Relaxed structures from a DFT study of CH3CHCH2 adsorbed on Co/Si-terminated CoSi(100)

They can include metastable forms and reference structures, such as a clean host or a free molecule. Learned potentials proposed many of the starting structures, and made any amorphous part.

A slab (C3Co48H6Si48), relaxed in rev-vdW-DF2 with the first 48 atoms held:
105
Lattice="12.4992 0 0 -3.1248 9.3744 0 0 0 25" pbc="T T F"
Co 0 2.219 6
Co 6.25 2.219 6
Co 3.125 5.344 6
Co 9.374 5.344 6
Co 0 8.469 6
Co 6.25 8.469 6
Si 0.983 0 6.055
Si 7.232 0 6.055
Si 4.107 3.125 6.055
Si 10.357 3.125 6.055
Si 0.983 6.25 6.055
Si 7.232 6.25 6.055
Si 4.687 0.58 6.874
Si 10.937 0.58 6.874
Co 2.468 1.562 6.929
Co 8.718 1.562 6.929
Si 1.562 3.704 6.874
Si 7.812 3.704 6.874
Co -0.657 4.687 6.929
Co 5.593 4.687 6.929
Si -1.562 6.829 6.874
Si 4.687 6.829 6.874
Co 2.468 7.812 6.929
Co 8.718 7.812 6.929
Co 4.687 2.468 8.21
Co 10.937 2.468 8.21
Co 1.562 5.593 8.21
Co 7.812 5.593 8.21
Co -1.562 8.718 8.21
Co 4.687 8.718 8.21
Si 0.58 1.562 8.264
Si 6.829 1.562 8.264
Si 3.704 4.687 8.264
Si 9.954 4.687 8.264
Si 0.58 7.812 8.264
Si 6.829 7.812 8.264
Co 5.344 0 9.139
Co 11.594 0 9.139
Si 3.125 0.983 9.084
Si 9.374 0.983 9.084
Co 2.219 3.125 9.139
Co 8.469 3.125 9.139
Si 0 4.107 9.084
Si 6.25 4.107 9.084
Co -0.906 6.25 9.139
Co 5.344 6.25 9.139
Si 3.125 7.232 9.084
Si 9.374 7.232 9.084
Co 0.014 2.23 10.43
Co 6.262 2.217 10.426
Co 3.141 5.338 10.424
Co 9.389 5.341 10.424
Co 0.013 8.463 10.425
Co 6.259 8.465 10.427
Si 0.984 0 10.482
Si 7.231 -0.001 10.493
Si 4.111 3.123 10.495
Si 10.359 3.129 10.498
Si 7.232 6.243 10.492
Si 0.987 6.252 10.486
Si 4.694 0.567 11.302
Si 10.941 0.569 11.304
Co 2.483 1.531 11.307
Co 8.733 1.536 11.313
Si 1.581 3.692 11.3
Si 7.821 3.696 11.304
Co 5.618 4.661 11.316
Si -1.539 6.816 11.323
Si 4.691 6.817 11.305
Co 2.486 7.785 11.306
Co 8.728 7.787 11.294
Co -0.652 4.693 11.35
Co 4.732 2.483 12.612
Co 10.985 2.479 12.611
Co 1.608 5.606 12.594
Co 7.872 5.621 12.622
Co -1.528 8.727 12.594
Co 4.729 8.738 12.61
Si 0.615 1.531 12.849
Si 3.735 4.668 12.843
Si 9.991 4.662 12.841
Si 0.593 7.768 12.836
Si 6.848 7.799 12.833
Si 6.857 1.542 12.854
Co 2.222 3.063 13.402
Co 8.464 3.077 13.407
Co 5.335 6.196 13.411
Si 9.459 7.193 13.419
Co 2.2 9.314 13.403
Co 8.464 9.312 13.414
Si 3.218 0.926 13.467
Si 9.469 0.944 13.477
Si 0.116 4.032 13.461
Si 6.352 4.071 13.478
Si 3.214 7.196 13.473
Co -0.878 6.13 13.6
C -0.208 6.559 15.52
H 0.058 7.618 15.58
C -1.548 6.169 15.651
H 9.592 4.47 15.784
H 0.59 5.869 15.804
H -2.272 6.98 15.81
H -1.202 4.079 16.119
C 10.522 4.851 16.238
H 10.328 4.981 17.318

A slab (C3Co48H6Si48), relaxed in rev-vdW-DF2 with the first 48 atoms held:
105
Lattice="12.4992 0 0 -3.1248 9.3744 0 0 0 25" pbc="T T F"
Co 0 2.219 6
Co 6.25 2.219 6
Co 3.125 5.344 6
Co 9.374 5.344 6
Co 0 8.469 6
Co 6.25 8.469 6
Si 0.983 0 6.055
Si 7.232 0 6.055
Si 4.107 3.125 6.055
Si 10.357 3.125 6.055
Si 0.983 6.25 6.055
Si 7.232 6.25 6.055
Si 4.687 0.58 6.874
Si 10.937 0.58 6.874
Co 2.468 1.562 6.929
Co 8.718 1.562 6.929
Si 1.562 3.704 6.874
Si 7.812 3.704 6.874
Co -0.657 4.687 6.929
Co 5.593 4.687 6.929
Si -1.562 6.829 6.874
Si 4.687 6.829 6.874
Co 2.468 7.812 6.929
Co 8.718 7.812 6.929
Co 4.687 2.468 8.21
Co 10.937 2.468 8.21
Co 1.562 5.593 8.21
Co 7.812 5.593 8.21
Co -1.562 8.718 8.21
Co 4.687 8.718 8.21
Si 0.58 1.562 8.264
Si 6.829 1.562 8.264
Si 3.704 4.687 8.264
Si 9.954 4.687 8.264
Si 0.58 7.812 8.264
Si 6.829 7.812 8.264
Co 5.344 0 9.139
Co 11.594 0 9.139
Si 3.125 0.983 9.084
Si 9.374 0.983 9.084
Co 2.219 3.125 9.139
Co 8.469 3.125 9.139
Si 0 4.107 9.084
Si 6.25 4.107 9.084
Co -0.906 6.25 9.139
Co 5.344 6.25 9.139
Si 3.125 7.232 9.084
Si 9.374 7.232 9.084
Co 0.013 2.229 10.431
Co 6.261 2.216 10.426
Co 3.142 5.339 10.422
Co 9.386 5.34 10.424
Co 0.013 8.463 10.422
Co 6.26 8.466 10.428
Si 4.111 3.121 10.494
Si 10.359 3.128 10.497
Si 7.231 6.246 10.491
Si 0.986 6.252 10.486
Si -2.14 9.373 10.486
Si 4.107 9.373 10.495
Si 4.693 0.565 11.304
Si 10.941 0.572 11.306
Co 2.485 1.53 11.311
Co 8.735 1.537 11.314
Si 1.584 3.692 11.295
Si 7.818 3.693 11.303
Co -0.652 4.695 11.346
Co 5.613 4.659 11.315
Si -1.545 6.816 11.322
Si 4.693 6.817 11.306
Co 2.486 7.782 11.308
Co 8.728 7.79 11.3
Co 4.731 2.484 12.612
Co 10.986 2.49 12.617
Co 1.618 5.604 12.593
Co 7.863 5.617 12.614
Co -1.524 8.715 12.597
Co 4.729 8.737 12.612
Si 0.616 1.526 12.843
Si 3.736 4.667 12.847
Si 9.981 4.669 12.824
Si 0.596 7.767 12.835
Si 6.852 7.799 12.838
Si 6.856 1.541 12.851
Co 2.215 3.067 13.401
Co 8.464 3.077 13.408
Si 0.108 4.048 13.442
Co 5.338 6.195 13.411
Si 9.44 7.205 13.444
Co 2.201 9.313 13.405
Co 8.46 9.321 13.42
Si 3.219 0.929 13.471
Si 9.469 0.95 13.478
Si 6.35 4.069 13.477
Si 3.215 7.194 13.476
Co -0.902 6.156 13.596
C -0.599 6.825 15.525
C -0.868 5.451 15.65
H 0.431 7.183 15.608
H 10.052 3.951 15.768
H -0.002 4.806 15.849
H -1.36 7.553 15.816
H 9.502 5.625 16.03
C 10.333 4.924 16.203
H 10.436 4.777 17.293

A slab (C3Co48H6Si48), relaxed in rev-vdW-DF2 with the first 48 atoms held:
105
Lattice="12.4992 0 0 -3.1248 9.3744 0 0 0 25" pbc="T T F"
Co 0 2.219 6
Co 6.25 2.219 6
Co 3.125 5.344 6
Co 9.374 5.344 6
Co 0 8.469 6
Co 6.25 8.469 6
Si 0.983 0 6.055
Si 7.232 0 6.055
Si 4.107 3.125 6.055
Si 10.357 3.125 6.055
Si 0.983 6.25 6.055
Si 7.232 6.25 6.055
Si 4.687 0.58 6.874
Si 10.937 0.58 6.874
Co 2.468 1.562 6.929
Co 8.718 1.562 6.929
Si 1.562 3.704 6.874
Si 7.812 3.704 6.874
Co -0.657 4.687 6.929
Co 5.593 4.687 6.929
Si -1.562 6.829 6.874
Si 4.687 6.829 6.874
Co 2.468 7.812 6.929
Co 8.718 7.812 6.929
Co 4.687 2.468 8.21
Co 10.937 2.468 8.21
Co 1.562 5.593 8.21
Co 7.812 5.593 8.21
Co -1.562 8.718 8.21
Co 4.687 8.718 8.21
Si 0.58 1.562 8.264
Si 6.829 1.562 8.264
Si 3.704 4.687 8.264
Si 9.954 4.687 8.264
Si 0.58 7.812 8.264
Si 6.829 7.812 8.264
Co 5.344 0 9.139
Co 11.594 0 9.139
Si 3.125 0.983 9.084
Si 9.374 0.983 9.084
Co 2.219 3.125 9.139
Co 8.469 3.125 9.139
Si 0 4.107 9.084
Si 6.25 4.107 9.084
Co -0.906 6.25 9.139
Co 5.344 6.25 9.139
Si 3.125 7.232 9.084
Si 9.374 7.232 9.084
Co 0.011 2.219 10.428
Co 6.263 2.21 10.425
Co 9.386 5.341 10.428
Co 3.139 5.351 10.431
Co 0.01 8.463 10.426
Co 6.265 8.466 10.423
Si 7.235 0.004 10.485
Si 4.11 3.122 10.487
Si 10.357 3.125 10.494
Si 7.235 6.248 10.494
Si 0.986 6.25 10.496
Si -2.143 9.371 10.493
Si 4.703 0.562 11.318
Si 10.943 0.571 11.305
Co 2.478 1.541 11.295
Co 8.735 1.535 11.312
Si 1.569 3.701 11.307
Si 7.815 3.69 11.304
Co -0.637 4.664 11.315
Co 5.609 4.655 11.308
Si -1.557 6.821 11.304
Si 4.708 6.821 11.291
Co 2.475 7.816 11.342
Co 8.74 7.787 11.315
Co 4.727 2.456 12.601
Co 10.976 2.492 12.613
Co 1.612 5.619 12.622
Co 7.855 5.611 12.61
Co 4.732 8.74 12.596
Co -1.506 8.751 12.623
Si 6.84 1.511 12.833
Si 0.602 1.557 12.841
Si 9.976 4.667 12.844
Si 0.599 7.785 12.809
Si 6.859 7.8 12.847
Si 3.747 4.652 12.852
Si 3.19 0.961 13.437
Co 2.215 3.073 13.418
Co 8.444 3.064 13.41
Co -0.917 6.201 13.411
Co 5.341 6.2 13.394
Si 3.243 7.171 13.446
Co 8.463 9.325 13.409
Si 9.47 0.943 13.474
Si 0.097 4.074 13.479
Si 6.337 4.065 13.464
Si 9.472 7.198 13.477
Co 2.195 9.26 13.618
C 2.547 8.413 15.508
C 4.909 0.238 15.61
H 2.05 7.465 15.743
H 4.988 2.396 15.841
H 3.597 8.46 15.813
H 3.846 0.102 15.851
H 6.575 1.592 15.921
C 5.511 1.492 16.187
H 5.437 1.464 17.289

A slab (C3Co48H6Si48), relaxed in rev-vdW-DF2 with the first 48 atoms held:
105
Lattice="12.4992 0 0 -3.1248 9.3744 0 0 0 25" pbc="T T F"
Co 0 2.219 6
Co 6.25 2.219 6
Co 3.125 5.344 6
Co 9.374 5.344 6
Co 0 8.469 6
Co 6.25 8.469 6
Si 0.983 0 6.055
Si 7.232 0 6.055
Si 4.107 3.125 6.055
Si 10.357 3.125 6.055
Si 0.983 6.25 6.055
Si 7.232 6.25 6.055
Si 4.687 0.58 6.874
Si 10.937 0.58 6.874
Co 2.468 1.562 6.929
Co 8.718 1.562 6.929
Si 1.562 3.704 6.874
Si 7.812 3.704 6.874
Co -0.657 4.687 6.929
Co 5.593 4.687 6.929
Si -1.562 6.829 6.874
Si 4.687 6.829 6.874
Co 2.468 7.812 6.929
Co 8.718 7.812 6.929
Co 4.687 2.468 8.21
Co 10.937 2.468 8.21
Co 1.562 5.593 8.21
Co 7.812 5.593 8.21
Co -1.562 8.718 8.21
Co 4.687 8.718 8.21
Si 0.58 1.562 8.264
Si 6.829 1.562 8.264
Si 3.704 4.687 8.264
Si 9.954 4.687 8.264
Si 0.58 7.812 8.264
Si 6.829 7.812 8.264
Co 5.344 0 9.139
Co 11.594 0 9.139
Si 3.125 0.983 9.084
Si 9.374 0.983 9.084
Co 2.219 3.125 9.139
Co 8.469 3.125 9.139
Si 0 4.107 9.084
Si 6.25 4.107 9.084
Co -0.906 6.25 9.139
Co 5.344 6.25 9.139
Si 3.125 7.232 9.084
Si 9.374 7.232 9.084
Co 0.017 2.214 10.422
Co 6.261 2.216 10.425
Co 3.136 5.341 10.428
Co 9.388 5.338 10.422
Co 0.012 8.465 10.426
Co 6.263 8.479 10.431
Si 7.234 0.003 10.497
Si 4.107 3.121 10.491
Si 10.36 3.127 10.486
Si 0.982 6.248 10.495
Si 7.234 6.248 10.486
Si -2.139 9.371 10.494
Si 4.693 0.569 11.303
Si 10.958 0.568 11.295
Co 2.489 1.534 11.315
Co 8.722 1.57 11.346
Si 1.568 3.692 11.306
Si 7.829 3.692 11.322
Co -0.639 4.657 11.308
Co 5.603 4.665 11.3
Si -1.557 6.815 11.303
Si 4.692 6.822 11.306
Co 2.485 7.787 11.314
Co 8.734 7.78 11.311
Co 4.738 2.492 12.614
Co 10.992 2.48 12.593
Co 1.604 5.612 12.612
Co 7.85 5.59 12.597
Co -1.519 8.733 12.612
Co 4.737 8.74 12.617
Si 0.611 1.543 12.847
Si 6.856 1.545 12.823
Si 9.971 4.642 12.834
Si 3.727 4.675 12.838
Si 6.866 7.776 12.843
Si 0.606 7.791 12.851
Si 9.482 0.924 13.442
Co 2.213 3.071 13.411
Si 6.315 4.08 13.444
Co -0.924 6.188 13.405
Co 5.335 6.197 13.42
Co 2.214 9.326 13.408
Co 8.464 9.317 13.401
Si 3.225 0.945 13.477
Si 0.09 4.069 13.476
Si 3.219 7.199 13.478
Si 9.468 7.179 13.471
Co 8.472 3.032 13.597
C 8.761 3.704 15.525
C 8.526 2.323 15.648
H 9.782 4.088 15.607
H 6.99 0.781 15.776
H 9.409 1.701 15.845
H 7.984 4.413 15.823
H 6.393 2.441 16.025
C 7.243 1.765 16.204
H 7.349 1.629 17.295

A slab (C3Co48H6Si48), relaxed in rev-vdW-DF2 with the first 48 atoms held:
105
Lattice="12.4992 0 0 -3.1248 9.3744 0 0 0 25" pbc="T T F"
Co 0 2.219 6
Co 6.25 2.219 6
Co 3.125 5.344 6
Co 9.374 5.344 6
Co 0 8.469 6
Co 6.25 8.469 6
Si 0.983 0 6.055
Si 7.232 0 6.055
Si 4.107 3.125 6.055
Si 10.357 3.125 6.055
Si 0.983 6.25 6.055
Si 7.232 6.25 6.055
Si 4.687 0.58 6.874
Si 10.937 0.58 6.874
Co 2.468 1.562 6.929
Co 8.718 1.562 6.929
Si 1.562 3.704 6.874
Si 7.812 3.704 6.874
Co -0.657 4.687 6.929
Co 5.593 4.687 6.929
Si -1.562 6.829 6.874
Si 4.687 6.829 6.874
Co 2.468 7.812 6.929
Co 8.718 7.812 6.929
Co 4.687 2.468 8.21
Co 10.937 2.468 8.21
Co 1.562 5.593 8.21
Co 7.812 5.593 8.21
Co -1.562 8.718 8.21
Co 4.687 8.718 8.21
Si 0.58 1.562 8.264
Si 6.829 1.562 8.264
Si 3.704 4.687 8.264
Si 9.954 4.687 8.264
Si 0.58 7.812 8.264
Si 6.829 7.812 8.264
Co 5.344 0 9.139
Co 11.594 0 9.139
Si 3.125 0.983 9.084
Si 9.374 0.983 9.084
Co 2.219 3.125 9.139
Co 8.469 3.125 9.139
Si 0 4.107 9.084
Si 6.25 4.107 9.084
Co -0.906 6.25 9.139
Co 5.344 6.25 9.139
Si 3.125 7.232 9.084
Si 9.374 7.232 9.084
Co 0.013 2.23 10.431
Co 6.262 2.216 10.425
Co 3.141 5.339 10.423
Co 9.389 5.343 10.424
Co 0.013 8.462 10.425
Co 6.26 8.466 10.426
Si 7.232 0 10.493
Si 4.111 3.122 10.494
Si 10.358 3.13 10.498
Si 7.233 6.245 10.491
Si 0.984 6.253 10.488
Si -2.14 9.372 10.486
Si 4.692 0.564 11.303
Si 10.94 0.574 11.304
Co 2.485 1.529 11.311
Co 8.734 1.538 11.311
Si 1.584 3.691 11.297
Si 7.82 3.695 11.302
Co 5.616 4.66 11.315
Si -1.541 6.814 11.33
Si 4.694 6.817 11.302
Co 2.484 7.782 11.307
Co 8.727 7.792 11.297
Co -0.653 4.693 11.351
Co 4.733 2.484 12.611
Co 10.986 2.489 12.615
Co 1.616 5.604 12.594
Co 7.868 5.617 12.617
Co -1.527 8.717 12.6
Co 4.732 8.739 12.607
Si 0.615 1.529 12.842
Si 3.738 4.665 12.845
Si 9.987 4.666 12.847
Si 6.852 7.801 12.832
Si 6.858 1.544 12.852
Si 0.594 7.763 12.857
Co 2.222 3.061 13.402
Co 8.464 3.077 13.404
Si 0.121 4.04 13.447
Co 5.339 6.196 13.408
Si 9.431 7.212 13.43
Co 2.206 9.314 13.4
Co 8.456 9.326 13.416
Si 3.223 0.927 13.469
Si 9.467 0.952 13.476
Si 6.351 4.069 13.476
Si 3.223 7.193 13.46
Co -0.891 6.137 13.607
C -1.294 5.511 15.59
C -0.645 6.753 15.624
H 10.121 5.438 15.702
H -1.264 7.652 15.709
H 1.275 7.772 15.763
H -0.752 4.623 15.934
H 1.36 6.002 15.967
C 0.749 6.894 16.171
H 0.693 7.031 17.266
